Relaxed structures from a DFT study of these cases:
- an O vacancy with 2 N in place of 2 O beside it near the interface of amorphous Al2O3 on amorphous InGa3Zn2O8
- an O vacancy near the interface of amorphous Al2O3 on amorphous InGa3Zn2O8

They can include metastable forms and reference structures, such as a clean host or a free molecule. Learned potentials proposed many of the starting structures, and made any amorphous part.

A periodic cell (Al52Ga30In10N2O155Zn20, charge +2), relaxed in r2SCAN:
269
Lattice="11 0 0 0 11 0 0 0 25.3497" pbc="T T T"
O 7.892 9.474 0.248
Ga 8.349 3.995 0.343
O 0.332 9.993 0.286
In 2.531 3.948 0.518
Zn 7.62 0.422 0.691
Zn 3.715 0.695 0.736
O 5.595 7.262 0.729
Ga 9.617 9.162 0.941
Ga 5.541 5.275 1
Ga 3.5 7.417 0.982
O 5.902 3.236 1.238
O 3.697 5.533 1.171
O 9.028 5.509 1.194
O 1.568 7.803 1.195
In 0.054 6.27 1.307
O 3.076 2.31 1.696
O 8.983 2.848 1.655
Zn 10.911 2.934 1.715
O 3.343 10.107 1.728
O 0.421 1.073 1.805
Zn 1.483 9.743 1.921
O 6.29 0.382 2.141
O 9.023 10.622 2.142
O 0.877 4.477 2.279
O 9.867 7.852 2.316
Ga 6.022 2.104 2.646
O 6.006 5.522 2.824
Zn 8.332 6.401 2.819
O 3.943 7.823 2.797
O 7.272 7.997 3.071
Ga 10.327 0.42 3.169
Zn 8.676 3.601 3.377
Ga 5.635 7.301 3.36
In 7.292 10.02 3.406
Ga 2.817 1.989 3.458
Ga 3.86 9.838 3.463
O 0.388 9.854 3.6
O 0.905 6.712 3.785
O 4.63 2.536 3.88
Zn 4.765 4.587 3.936
O 7.236 2.406 4.011
Ga 10.697 8.103 3.951
O 2.859 0.32 4.135
Ga 1.261 4.805 4.06
O 9.937 1.85 4.306
Zn 2.75 7.131 4.276
O 8.672 5.204 4.351
O 5.444 9.73 4.375
O 1.73 2.939 4.546
O 3.077 5.222 4.69
O 2.965 8.878 5.028
O 8.578 10.639 4.957
O 5.215 7.165 5.183
Zn 1.622 10.305 5.151
Ga 8.245 1.457 5.281
Ga 5.429 2.41 5.59
O 9.927 7.927 5.571
O 5.815 4.228 5.662
Zn 10.601 2.918 5.845
O 0.444 4.673 5.766
Ga 4.662 8.791 5.957
O 6.59 1.132 6.221
In 7.702 4.955 6.232
Zn 4.683 5.865 6.45
In 2.369 3.816 6.497
Zn 10.599 6.256 6.534
O 8.687 2.815 6.562
O 0.443 10.213 6.628
O 3.954 2.377 6.721
In 8.933 9.427 6.653
O 4.455 10.376 6.958
O 6.899 9.034 7.166
O 1.234 6.972 7.319
O 0.85 2.426 7.373
Ga 6.225 10.729 7.434
O 9.075 5.702 7.534
Zn 1.346 0.541 7.653
O 6.204 5.918 7.712
O 4.097 7.914 7.738
Ga 0.711 8.644 7.673
O 3.529 5.026 7.767
O 8.612 0.101 8.074
O 9.954 8.613 8.349
Ga 4.279 1.8 8.426
In 7.858 2.123 8.493
Zn 2.661 6.616 8.639
Ga 3.7 9.665 8.567
O 2.957 0.618 8.791
O 5.953 1.069 8.757
In 6.013 7.719 8.817
O 1.892 9.352 8.843
Ga 5.296 4.731 8.952
Ga 0.205 2.67 9.106
O 6.975 3.891 9.15
Zn 8.604 5.014 9.256
O 0.075 0.8 9.551
O 4.325 3.193 9.634
O 9.513 3.154 9.564
O 5.301 9.588 9.563
O 1.367 3.898 9.801
Ga 9.324 7.75 9.828
Ga 9.419 10.885 9.763
O 4.768 6.171 10.054
O 7.57 7.316 10.138
Zn 1.681 10.921 10.225
Zn 6.166 0.073 10.529
O 9.782 6.094 10.511
O 1.783 6.756 10.5
O 8.066 0.94 10.551
Ga 2.857 3.272 10.709
O 9.744 9.358 10.83
In 0.518 5.279 11.309
O 2.64 9.699 11.269
O 2.368 1.617 11.393
In 9.086 2.583 11.636
Ga 2.001 8.105 11.71
Ga 4.314 6.017 11.812
Zn 7.732 6.232 11.85
O 3.16 4.541 12.042
O 5.26 0.192 12.2
O 0.048 3.382 12.214
O 8.033 4.298 12.293
Zn 3.433 10.966 12.437
O 10.241 0.99 12.533
Ga 9.9 9.021 12.632
Ga 1 1.568 12.676
O 3.435 7.423 12.734
O 5.906 5.868 12.762
O 0.526 8.136 12.948
O 8.446 7.837 12.97
O 5.409 2.796 13.212
O 1.797 0.056 13.509
O 7.817 1.918 13.483
Al 6.971 3.57 13.493
O 0.14 5.547 13.46
Ga 6.111 1.007 13.578
Zn 3.652 3.384 13.561
O 1.798 2.723 13.955
Al 0.349 3.867 14.012
O 9.691 10.061 14.101
Ga 9.336 1.023 14.238
Ga 7.435 8.679 14.231
O 6.957 10.42 14.287
Al 0.366 7.008 14.383
Al 5.767 5.97 14.521
Al 3.364 7.536 14.498
O 10.209 2.659 14.85
O 4.07 5.91 14.899
O 6.036 7.661 14.916
N 6.784 4.533 15.1
O 3.211 9.25 15.073
O 1.898 6.846 15.183
Al 1.953 10.586 15.154
O 5.808 1.312 15.465
O 3.56 3.485 15.634
O 10.309 7.704 15.606
Al 2.604 5.254 15.824
Al 9.861 9.537 15.798
Al 1.976 2.662 15.861
N 0.964 4.235 15.875
O 8.834 0.327 16.005
Al 6.821 10.918 16.042
O 2.488 1.002 16.073
O 8.179 8.672 16.075
O 0.579 10.051 16.146
Al 4.965 2.61 16.287
Al 10.158 3.716 16.367
O 6.035 4.025 16.367
O 9.291 5.264 16.39
O 5.657 9.721 16.512
Al 8.978 7.01 16.608
Al 4.013 9.351 16.661
Al 6.255 8.039 16.801
O 8.475 2.939 16.866
Al 7.656 4.583 16.917
O 7.162 6.463 16.991
O 4.354 7.691 17.124
Al 8.482 1.331 17.475
O 2.798 5.413 17.583
O 2.977 10.214 17.683
O 7.106 0.293 17.823
O 4.504 1.951 17.845
O 1.815 2.612 17.863
Al 1.192 9.733 17.857
Al 2.842 1.012 18.043
O 1.612 8.013 18.142
O 10.576 3.537 18.2
Al 3.098 7.044 18.181
Al 1.437 4.431 18.277
O 10.47 9.269 18.399
O 9.235 6.993 18.473
O 6.836 8.412 18.479
O 0.331 5.785 18.637
O 1.128 0.353 18.692
O 9.665 0.994 18.688
Al 0.215 1.942 18.728
O 7.914 4.865 18.736
Al 7.418 6.717 18.823
Al 9.7 5.041 18.941
Al -0.001 7.532 18.915
Al 6.579 10.123 19.204
Al 5.032 1.808 19.523
Al 9.627 10.374 19.498
O 3.668 6.885 19.824
O 4.949 9.475 19.75
O 3.475 0.922 19.875
O 6.146 6.363 20.018
O 2.087 4.347 20.079
O 6.181 0.697 20.238
O 8.092 9.979 20.177
O 6.005 3.11 20.266
O 0.67 2.029 20.413
O 2.089 9.725 20.549
Al 1.137 0.261 20.598
Al 5.176 7.877 20.606
O 9.853 4.908 20.688
O 0.207 7.565 20.678
Al 6.079 4.787 20.794
Al 3.778 10.277 20.8
Al 3.047 5.634 20.871
O 10.527 10.569 20.944
Al 1.517 3.197 21.323
Al 6.806 1.795 21.563
O 4.41 4.741 21.55
Al 0.128 5.948 21.588
Al 1.755 8.245 21.578
O 6.475 8.43 21.69
O 3.738 8.434 21.843
O 1.896 6.413 21.938
Al 7.705 9.611 21.884
O 8.435 2.521 21.987
O 7.272 5.018 22.13
Al 8.959 4.397 22.165
O 1.243 0.422 22.369
O 2.828 2.572 22.358
O 0.545 4.157 22.405
O 4.1 0.045 22.454
O 7.071 0.173 22.639
Al 10.728 10.316 22.713
Al 4.268 3.49 22.794
O 9.84 6.095 22.839
O 9.193 9.178 22.795
O 5.768 2.557 22.862
Al 2.688 0.925 23.115
O 0.887 8.896 23.065
O 5.073 6.495 23.419
Al 6.66 5.919 23.541
Al 4.326 8.039 23.462
Al 5.527 10.891 23.532
Al 8.897 1.912 23.608
Al 9.33 7.584 23.614
O 10.147 0.684 23.941
O 9.398 3.729 23.975
Al 0.174 4.095 24.108
O 7.683 7.215 24.15
O 5.495 9.239 24.159
O 4.18 3.565 24.532
O 2.989 8.109 24.614
O 2.265 0.652 24.763
Al 5.829 2.657 24.803
Al 1.168 8.463 24.808
O 5.242 0.939 24.909
O 7.647 2.018 24.861
O 6.739 4.692 24.878
O 1.027 5.298 25.017
O 10.379 7.79 25.023
O 0.652 2.711 25.113
Al 6.661 8.311 25.136
Al 0.564 0.848 25.296

A periodic cell (Al52Ga30In10N2O155Zn20), relaxed in r2SCAN:
269
Lattice="11 0 0 0 11 0 0 0 25.3497" pbc="T T T"
O 7.886 9.39 0.233
Ga 8.381 3.915 0.253
O 0.301 9.915 0.282
In 2.525 3.909 0.442
Zn 7.592 0.353 0.73
Zn 3.644 0.689 0.702
O 5.641 7.186 0.752
Ga 9.6 9.098 0.937
Ga 5.555 5.232 0.972
Ga 3.428 7.335 1.017
O 5.81 3.199 1.219
O 3.696 5.47 1.169
O 8.954 5.467 1.195
O 1.516 7.735 1.209
In 10.985 6.2 1.274
O 8.977 2.828 1.643
O 3.011 2.302 1.678
Zn 10.919 2.874 1.706
O 3.3 10.103 1.716
O 0.369 0.996 1.774
Zn 1.447 9.722 1.909
O 8.989 10.568 2.139
O 6.273 0.36 2.174
O 0.794 4.461 2.318
O 9.858 7.804 2.332
Ga 6.03 2.099 2.635
O 6.012 5.496 2.812
Zn 8.308 6.39 2.823
O 3.928 7.818 2.773
O 7.261 7.994 3.11
Ga 10.288 0.387 3.168
Zn 8.675 3.671 3.317
Ga 5.621 7.28 3.305
Ga 3.845 9.861 3.44
Ga 2.815 2.022 3.454
In 7.278 10.011 3.457
O 0.37 9.835 3.598
O 0.94 6.72 3.84
O 4.636 2.544 3.874
Zn 4.769 4.582 3.921
O 7.261 2.444 3.964
Ga 10.704 8.077 3.963
O 2.856 0.35 4.108
Ga 1.248 4.82 4.072
O 9.982 1.856 4.289
Zn 2.784 7.138 4.315
O 8.684 5.222 4.371
O 5.412 9.777 4.381
O 1.733 2.95 4.566
O 3.088 5.212 4.677
O 8.63 10.675 4.929
O 2.939 8.92 5.007
O 5.139 7.217 5.129
Zn 1.607 10.364 5.12
Ga 8.282 1.508 5.233
Ga 5.449 2.449 5.587
O 5.86 4.258 5.648
O 9.98 7.961 5.612
O 0.474 4.7 5.799
Zn 10.652 2.923 5.851
Ga 4.618 8.851 5.948
O 6.622 1.155 6.146
In 7.759 4.962 6.294
Zn 4.736 5.888 6.394
O 8.733 2.834 6.533
In 2.398 3.85 6.505
Zn 10.669 6.297 6.611
O 0.514 10.278 6.643
O 3.992 2.421 6.735
In 9.038 9.522 6.67
O 4.473 10.452 6.954
O 6.982 9.144 7.131
O 0.898 2.474 7.416
O 1.328 7.01 7.378
Ga 6.244 10.803 7.39
O 9.157 5.687 7.586
O 6.25 6.036 7.641
Zn 1.4 0.585 7.729
O 3.591 5.071 7.727
O 4.148 8.029 7.721
Ga 0.832 8.702 7.674
O 8.751 0.18 8.074
O 10.088 8.721 8.347
Ga 4.348 1.891 8.456
In 7.942 2.162 8.491
Ga 3.77 9.77 8.61
O 6.024 1.141 8.715
Zn 2.788 6.677 8.714
In 6.095 7.837 8.732
O 3.042 0.701 8.846
O 7 3.964 8.936
Ga 5.32 4.82 8.876
O 1.961 9.456 8.867
Ga 0.253 2.723 9.16
Zn 8.672 5.029 9.341
O 0.17 0.854 9.588
O 9.55 3.181 9.586
O 5.382 9.687 9.584
O 4.372 3.287 9.657
Ga 9.498 7.891 9.837
Ga 9.509 10.953 9.789
O 1.412 3.955 9.867
O 4.69 6.298 9.896
O 7.709 7.552 9.97
Zn 1.782 10.985 10.309
O 8.113 0.982 10.529
O 9.875 6.218 10.503
Zn 6.217 0.182 10.565
O 1.852 6.864 10.581
Ga 2.921 3.314 10.774
O 9.887 9.466 10.885
In 0.575 5.326 11.332
O 2.847 9.766 11.29
O 2.334 1.691 11.421
Zn 7.903 6.537 11.643
In 9.036 2.593 11.732
Ga 4.373 6.166 11.707
Ga 2.117 8.212 11.809
O 8.062 4.457 11.888
O 3.226 4.659 12.016
O 5.212 0.881 12.064
O 10.938 3.397 12.281
O 6.057 6.14 12.385
Zn 3.541 0.119 12.471
O 10.275 0.891 12.637
Ga 0.996 1.582 12.747
O 3.548 7.46 12.796
Ga 9.933 9.242 12.751
O 8.49 8.001 12.88
O 0.593 8.278 12.987
Al 6.901 4.764 13.176
Ga 6.096 1.774 13.375
O 7.906 1.854 13.396
O 5.61 3.551 13.398
O 0.342 5.564 13.438
O 1.875 0.064 13.49
Zn 3.733 3.943 13.737
O 6.679 10.177 13.933
O 1.736 2.793 13.977
Al 0.281 3.878 14.071
Ga 7.16 8.445 14.07
Ga 9.253 0.974 14.346
Al 0.596 7.045 14.313
O 9.677 10.069 14.388
Al 3.772 7.522 14.586
N 7.5 5.577 14.683
O 10.142 2.603 15.004
O 4.183 5.733 14.968
O 5.686 7.684 15.038
O 3.345 9.296 15.057
Al 1.981 10.502 15.116
O 5.589 1.447 15.188
O 2.106 6.905 15.166
O 10.265 7.385 15.4
Al 6.549 10.965 15.466
Al 5.889 5.799 15.584
O 3.428 3.498 15.673
Al 8.684 6.518 15.68
Al 1.85 2.656 15.849
N 0.843 4.283 15.931
Al 2.55 5.278 15.88
O 8.097 8.334 15.902
Al 9.917 9.1 15.917
O 8.196 0.424 15.987
O 2.278 0.973 16.059
O 0.645 9.755 16.051
Al 4.923 2.743 16.25
Al 10.014 3.68 16.5
O 5.88 4.175 16.543
O 5.734 9.888 16.563
Al 4.077 9.403 16.669
Al 6.402 8.212 16.824
O 9.125 5.228 16.866
O 8.279 2.92 17.023
O 6.801 6.429 17.153
O 4.325 7.76 17.195
Al 7.46 4.473 17.279
Al 8.133 1.279 17.542
O 2.73 5.431 17.625
O 2.95 10.218 17.629
O 4.43 1.928 17.697
O 1.705 2.572 17.843
Al 1.193 9.665 17.77
Al 2.801 1.024 17.973
O 10.286 9.154 18.126
Al 3.048 7.077 18.21
O 1.533 8 18.209
O 6.693 0.66 18.348
O 10.468 3.468 18.267
Al 1.332 4.405 18.268
O 9.553 0.864 18.513
O 6.988 8.584 18.465
O 1.035 0.239 18.649
O 0.231 5.756 18.591
Al 0.11 1.851 18.687
Al 7.386 6.869 18.921
O 7.66 4.835 19.038
Al 9.582 5.102 19.004
Al 10.89 7.463 18.952
O 9.129 6.909 19.089
Al 5.27 1.58 19.247
Al 6.52 10.101 19.393
Al 9.597 10.281 19.382
O 3.533 0.937 19.712
O 4.884 9.384 19.711
O 3.584 6.863 19.847
O 6.105 2.952 20.135
O 2.004 4.295 20.061
O 6.091 6.473 20.077
O 8.096 10.109 20.251
O 0.631 1.91 20.363
Al 1.14 0.15 20.543
Al 6.277 4.737 20.515
O 5.872 0.506 20.645
O 2.244 9.742 20.615
O 9.911 4.722 20.706
O 0.339 7.511 20.674
Al 5.057 7.859 20.691
Al 3.915 10.476 20.725
Al 3.064 5.524 20.837
O 10.576 10.349 20.813
Al 1.464 3.1 21.277
O 4.494 4.627 21.391
Al 6.7 1.868 21.502
Al 0.178 5.856 21.563
Al 1.871 8.161 21.562
O 6.409 8.572 21.668
O 3.734 8.246 21.931
Al 7.743 9.592 21.92
O 8.379 2.372 21.997
O 7.304 4.913 22.033
O 1.937 6.273 21.964
Al 8.988 4.25 22.175
O 1.165 0.377 22.332
O 2.82 2.479 22.279
O 0.553 4.03 22.426
O 4.058 10.962 22.514
Al 10.757 10.185 22.634
Al 4.257 3.437 22.687
O 9.227 9.076 22.748
O 9.894 6.065 22.776
O 7.234 0.111 22.886
O 5.75 2.505 22.861
Al 2.626 0.856 23.085
O 0.934 8.819 23.058
O 5.102 6.393 23.449
Al 8.56 1.371 23.482
Al 6.681 5.782 23.461
Al 4.321 7.919 23.529
Al 9.347 7.491 23.574
Al 5.509 10.812 23.563
O 10.066 0.501 23.892
O 9.35 3.812 23.967
Al 0.115 4.004 24.097
O 7.682 7.119 24.073
O 5.483 9.154 24.189
O 4.131 3.518 24.446
O 2.194 0.596 24.736
O 2.978 8.017 24.662
Al 5.793 2.627 24.784
O 6.716 4.585 24.836
Al 1.148 8.391 24.804
O 5.207 0.895 24.915
O 7.621 1.942 24.883
O 0.991 5.204 25.021
O 10.358 7.715 25.013
O 0.577 2.625 25.103
Al 6.681 8.202 25.103
Al 0.478 0.775 25.25

A periodic cell (Al52Ga30In10N2O155Zn20, charge +4, net moment 2 μB), relaxed in HSE06:
269
Lattice="11 0 0 0 11 0 0 0 25.3497" pbc="T T T"
O 7.887 9.469 0.237
Ga 8.335 4.009 0.322
O 0.321 9.991 0.258
In 2.531 3.965 0.496
Zn 7.593 0.409 0.647
Zn 3.691 0.723 0.713
O 5.574 7.261 0.664
Ga 9.614 9.16 0.924
Ga 5.539 5.292 0.972
Ga 3.495 7.416 0.956
O 5.914 3.251 1.222
O 3.697 5.537 1.158
O 9.02 5.524 1.161
O 1.561 7.795 1.171
In 0.037 6.27 1.255
O 8.989 2.88 1.633
O 3.068 2.344 1.683
Zn 10.922 2.95 1.677
O 3.345 10.14 1.726
O 0.421 1.083 1.764
Zn 1.495 9.745 1.87
O 6.311 0.4 2.133
O 9.033 10.612 2.122
O 0.847 4.515 2.279
O 9.89 7.849 2.303
Ga 6.055 2.119 2.622
O 6.021 5.55 2.786
Zn 8.343 6.426 2.786
O 3.974 7.853 2.757
O 7.278 8.022 3.031
Ga 10.341 0.428 3.114
Zn 8.673 3.631 3.344
Ga 5.653 7.32 3.332
Ga 2.849 2.012 3.44
Ga 3.898 9.875 3.439
In 7.311 10.033 3.368
O 0.407 9.873 3.563
O 0.954 6.75 3.831
O 4.664 2.564 3.859
Zn 4.791 4.597 3.884
Ga 10.736 8.125 3.917
O 7.253 2.42 4.004
Ga 1.289 4.847 4.037
O 2.922 0.357 4.132
Zn 2.811 7.153 4.235
O 9.97 1.834 4.279
O 8.707 5.23 4.327
O 5.475 9.758 4.358
O 1.76 2.964 4.526
O 3.116 5.231 4.668
O 8.556 10.653 4.938
O 3.008 8.898 5.011
Zn 1.655 10.311 5.071
O 5.231 7.194 5.155
Ga 8.295 1.481 5.251
Ga 5.487 2.442 5.553
O 5.891 4.255 5.625
O 9.993 7.991 5.561
Zn 10.692 2.917 5.773
O 0.503 4.697 5.754
Ga 4.699 8.827 5.919
O 6.652 1.2 6.244
In 7.785 4.935 6.197
In 2.444 3.828 6.43
Zn 4.822 5.833 6.401
O 8.759 2.851 6.52
Zn 10.619 6.277 6.455
In 8.93 9.434 6.593
O 0.567 10.301 6.614
O 4.027 2.403 6.712
O 4.53 10.386 6.969
O 6.947 9.046 7.186
O 0.938 2.463 7.337
O 1.132 7.043 7.404
Ga 6.302 10.759 7.395
O 9.092 5.783 7.505
Zn 1.518 0.619 7.577
O 3.588 5.036 7.717
O 6.241 5.924 7.743
O 4.178 7.947 7.718
Ga 0.753 8.767 7.657
O 8.626 0.133 7.987
Zn 2.754 6.696 8.294
Ga 4.361 1.81 8.408
In 7.904 2.115 8.425
O 10.001 8.824 8.37
Ga 3.789 9.684 8.578
O 3.036 0.631 8.801
O 6.007 1.044 8.766
In 6.083 7.726 8.813
O 1.992 9.323 8.853
Ga 0.252 2.664 9.042
Ga 5.347 4.731 8.964
O 7.008 3.855 9.073
Zn 8.626 5.003 9.175
O 0.105 0.802 9.521
O 9.565 3.162 9.492
O 4.344 3.2 9.625
O 5.339 9.539 9.629
Ga 9.484 10.815 9.634
Ga 9.421 7.783 9.746
O 1.388 3.865 9.835
O 7.7 7.258 10.037
O 4.913 6.133 10.143
Zn 1.71 10.903 10.183
Zn 6.226 0.058 10.531
O 8.165 0.884 10.497
O 9.91 6.155 10.515
Ga 2.879 3.186 10.703
O 2.001 6.705 10.782
O 9.759 9.342 10.837
In 0.565 5.221 11.335
O 2.622 9.71 11.314
O 2.369 1.573 11.415
In 9.22 2.468 11.515
Ga 3.713 6.133 11.475
Zn 8.162 6.246 11.721
Ga 1.987 8.198 11.934
O 8.088 4.239 11.986
O 3.123 4.471 12.04
O 5.294 0.309 12.194
O 0.039 3.37 12.237
Zn 3.473 10.98 12.429
O 10.294 0.972 12.596
Ga 9.821 9.027 12.64
Ga 1.055 1.532 12.743
O 3.515 7.435 12.812
O 6.205 5.942 12.905
O 8.353 7.85 12.971
O 0.46 8.156 13.006
Al 7.028 3.525 13.139
O 5.435 2.891 13.267
O 7.826 1.939 13.446
O 0.141 5.545 13.472
O 1.861 0.045 13.565
Ga 6.104 1.044 13.627
Zn 3.672 3.525 13.661
N 6.598 5.333 13.896
O 1.785 2.742 13.993
Al 0.323 3.854 14.027
O 9.624 10.047 14.111
Ga 7.234 8.604 14.218
Ga 9.338 1.008 14.251
O 6.854 10.383 14.323
Al 0.414 6.999 14.408
Al 3.612 7.494 14.587
O 10.165 2.648 14.877
O 4.085 5.785 15.041
O 5.785 7.632 14.995
O 1.981 6.859 15.137
O 3.232 9.229 15.112
Al 1.956 10.545 15.203
O 5.824 1.386 15.497
Al 5.72 5.815 15.626
O 10.278 7.633 15.607
O 3.524 3.455 15.693
Al 9.822 9.479 15.782
Al 1.933 2.661 15.895
N 0.895 4.25 15.889
Al 2.515 5.272 15.864
O 8.78 0.267 16.008
O 8.079 8.526 16.019
O 2.393 0.994 16.128
O 0.538 9.99 16.137
Al 6.76 10.953 16.062
O 9.009 5.145 16.245
Al 4.981 2.692 16.351
Al 10.097 3.701 16.365
O 6.012 4.156 16.36
Al 8.931 6.913 16.532
O 5.602 9.769 16.571
Al 3.973 9.332 16.709
Al 6.273 8.158 16.843
O 8.395 2.83 16.9
O 6.919 6.402 16.927
Al 7.588 4.368 17.127
O 4.337 7.668 17.165
Al 8.472 1.228 17.504
O 2.75 5.42 17.612
O 2.918 10.197 17.691
O 7.079 0.252 17.847
O 4.475 1.954 17.86
O 1.755 2.631 17.886
Al 1.142 9.719 17.865
Al 2.798 1.004 18.048
O 1.565 7.994 18.138
O 10.473 3.516 18.189
Al 3.055 7.047 18.223
Al 1.414 4.429 18.321
O 9.151 6.92 18.362
O 10.414 9.231 18.393
O 6.859 8.398 18.492
O 0.257 5.76 18.592
O 1.084 0.347 18.684
O 9.649 0.957 18.708
Al 0.174 1.934 18.738
O 7.873 4.859 18.791
Al 7.358 6.705 18.84
Al 10.955 7.509 18.89
Al 9.676 5.008 18.993
Al 6.552 10.126 19.257
Al 4.983 1.798 19.544
Al 9.614 10.343 19.52
O 4.923 9.454 19.734
O 3.431 0.903 19.869
O 3.631 6.88 19.852
O 6.097 6.345 20.018
O 2.032 4.369 20.096
O 6.144 0.697 20.247
O 8.074 9.985 20.192
O 5.969 3.111 20.255
O 0.645 2.028 20.411
O 2.057 9.707 20.523
Al 1.124 0.254 20.591
O 0.165 7.525 20.647
Al 5.139 7.871 20.636
O 9.825 4.897 20.71
Al 6.023 4.776 20.827
Al 3.748 10.247 20.803
Al 3.008 5.638 20.906
O 10.522 10.55 20.944
Al 1.489 3.19 21.33
Al 6.786 1.794 21.567
O 4.359 4.718 21.555
Al 0.106 5.939 21.611
Al 1.711 8.246 21.565
O 6.462 8.445 21.657
O 3.716 8.463 21.833
Al 7.687 9.617 21.899
O 8.408 2.529 21.982
O 1.861 6.436 21.951
O 7.241 5.022 22.124
Al 8.922 4.4 22.187
O 4.083 0.05 22.437
O 1.23 0.411 22.355
O 2.801 2.563 22.352
O 0.537 4.172 22.401
O 7.056 0.181 22.634
Al 10.713 10.317 22.713
Al 4.24 3.47 22.796
O 9.81 6.094 22.84
O 9.176 9.183 22.792
O 5.744 2.554 22.85
O 0.858 8.89 23.048
Al 2.67 0.916 23.1
O 5.057 6.523 23.331
Al 6.633 5.939 23.526
Al 4.311 8.063 23.452
Al 5.507 10.91 23.517
Al 8.882 1.916 23.596
Al 9.313 7.59 23.605
O 10.133 0.69 23.921
O 9.386 3.73 23.962
Al 0.162 4.09 24.098
O 7.662 7.229 24.121
O 5.489 9.256 24.134
O 4.171 3.568 24.526
O 2.979 8.121 24.6
O 2.25 0.651 24.743
O 7.636 2.027 24.845
Al 5.823 2.663 24.793
Al 1.156 8.464 24.789
O 5.236 0.947 24.901
O 6.723 4.709 24.857
O 1.024 5.283 25.004
O 10.369 7.791 25.007
O 0.646 2.712 25.088
Al 6.651 8.323 25.108
Al 0.551 0.852 25.268
